Relaxed surfaces of LaCuSb (P63/mmc)

Miller indices refer to the conventional cell with roughly a = 4.5 Å, c = 16.4 Å. A slab's termination, or an adsorbate's site, needn't be the most stable one. Unless it was free, the lattice is the bulk crystal's, which may come from another functional.

A (10-14) slab (16 Cu, 16 La and 16 Sb atoms), relaxed in r2SCAN:
48
Lattice="4.4942 0 0 0 23.0887 0 0 0 26.0909" pbc="T T F"
Sb 0 9.57 8.222
Sb 2.247 15.392 8.295
Cu 2.247 4.246 8.607
La 0 6.346 8.748
La 2.247 11.94 8.7
La 2.247 0.504 8.756
La 0 17.754 8.811
Cu 0 21.595 9.025
Sb 0 2.919 9.135
Sb 2.247 20.171 9.051
Cu 0 14.577 9.295
Cu 2.247 9.217 9.667
Cu 0 0.685 10.664
Sb 2.247 6.94 11.066
Sb 0 12.787 11.176
Cu 2.247 18.893 11.444
La 2.247 3.673 11.545
La 0 9.427 11.616
Cu 2.247 11.421 11.609
La 2.247 15.181 11.617
La 0 20.936 11.699
Sb 0 17.556 12.022
Sb 2.247 0.421 12.15
Cu 0 6.475 12.407
Cu 2.247 21.332 13.684
Sb 0 4.298 13.941
Sb 2.247 10.251 14.069
La 2.247 6.871 14.392
La 0 1.046 14.546
La 0 12.626 14.474
Cu 0 16.386 14.482
La 2.247 18.38 14.475
Cu 0 8.914 14.647
Sb 2.247 15.02 14.915
Sb 0 20.868 15.025
Cu 2.247 4.034 15.427
Cu 0 18.59 16.424
Cu 2.247 13.231 16.796
Sb 2.247 1.799 16.956
Sb 0 7.636 17.04
Cu 2.247 6.212 17.066
La 0 4.215 17.335
La 2.247 10.053 17.28
La 2.247 21.461 17.343
La 0 15.867 17.391
Cu 0 0.472 17.484
Sb 0 12.415 17.796
Sb 2.247 18.237 17.869

A (10-13) slab (16 Cu, 16 La and 16 Sb atoms), relaxed in r2SCAN with the first 19 atoms held:
48
Lattice="4.4942 0 0 2.2471 20.6652 0 0 0 28.1806" pbc="T T F"
Cu 4.494 7.859 12.028
La 2.247 19.784 12.332
Sb 2.247 1.703 12.53
Cu 4.494 17.825 12.563
Sb 2.247 11.669 13.065
La 4.494 14.068 13.135
Sb 2.247 16.467 13.206
Sb 4.494 5.768 13.741
Cu 4.494 10.311 13.707
La 2.247 8.352 13.938
Cu 4.494 20.277 14.243
La 4.494 2.636 14.741
Cu 2.247 5.66 15.239
La 4.494 17.585 15.544
Sb 2.247 20.169 15.741
Cu 2.247 15.626 15.775
Sb 4.494 9.47 16.276
La 2.247 11.869 16.347
Sb 4.494 14.268 16.417
Cu 2.247 4.955 8.433
La 4.494 6.858 8.487
Cu 2.247 11.684 8.96
La 2.247 1.31 9.134
Sb 4.494 3.741 9.23
Cu 2.247 20.056 9.606
Sb 4.494 13.934 9.843
Sb 4.494 18.664 9.884
La 2.247 16.273 10.019
Sb 2.247 8.03 10.558
La 4.494 10.6 10.649
Cu 2.247 13.073 10.873
Cu 4.494 1.783 11.016
La 2.247 4.846 11.521
Sb 2.247 3.576 16.94
Cu 2.247 8.164 16.973
La 4.494 6.167 17.075
Cu 2.247 18.055 17.43
La 2.247 0.302 18.172
Cu 4.494 3.517 18.414
Cu 4.494 12.786 18.559
La 2.247 15.464 18.745
Sb 4.494 17.807 18.901
La 4.494 9.687 19.489
Sb 2.247 7.296 19.574
Sb 2.247 12.097 19.653
Cu 4.494 5.884 19.79
Sb 4.494 1.549 20.155
La 2.247 3.84 20.333

A (10-12) slab (12 Cu, 12 La and 12 Sb atoms), relaxed in r2SCAN:
36
Lattice="4.4942 0 0 0 18.7433 0 0 0 26.7584" pbc="T T F"
Sb 0 4.549 7.875
La 2.247 2.232 8.147
Cu 0 0.457 9.168
Cu 0 11.035 9.568
Sb 2.247 17.899 9.628
La 2.247 5.855 9.76
Cu 0 2.944 9.971
La 0 15.607 10.021
Sb 2.247 13.255 10.114
La 2.247 10.045 11.289
Cu 0 12.627 11.293
Sb 2.247 3.136 11.462
Sb 0 7.394 11.631
La 0 0.649 11.911
Cu 2.247 17.535 12.439
Cu 2.247 7.628 13.1
Sb 0 16.319 13.17
La 0 4.523 13.379
La 2.247 13.894 13.379
Sb 0 11.469 13.589
Cu 2.247 1.417 13.658
Cu 2.247 10.254 14.32
La 0 8.396 14.848
Sb 0 1.651 15.128
Sb 2.247 5.909 15.296
Cu 0 15.162 15.466
La 2.247 17.744 15.469
Sb 2.247 14.533 16.644
La 0 12.181 16.737
Cu 0 6.101 16.787
La 2.247 3.19 16.998
Sb 2.247 9.889 17.131
Cu 0 16.754 17.19
Cu 0 8.588 17.591
La 2.247 6.813 18.611
Sb 0 4.496 18.883

A (0001) slab (8 Cu, 8 La and 8 Sb atoms), relaxed in r2SCAN:
24
Lattice="4.4942 0 0 0 7.7841 0 0 0 32.6905" pbc="T T F"
La 0 7.705 8.223
Sb 2.247 1.365 9.796
Sb 0 5.135 9.762
Cu 2.247 6.525 10.419
Cu 0 2.559 10.71
La 2.247 3.963 12.035
La 0 7.728 12.092
Cu 0 2.59 13.5
Cu 2.247 6.493 13.673
Sb 2.247 1.309 14.304
Sb 0 5.178 14.335
La 0 0.017 16.334
La 2.247 3.875 16.357
Sb 0 2.583 18.387
Sb 2.247 6.498 18.356
Cu 0 5.183 19.017
Cu 2.247 1.302 19.191
La 2.247 3.948 20.598
La 0 7.713 20.656
Cu 2.247 1.333 21.981
Cu 0 5.152 22.272
Sb 0 2.527 22.895
Sb 2.247 6.541 22.928
La 2.247 3.971 24.468
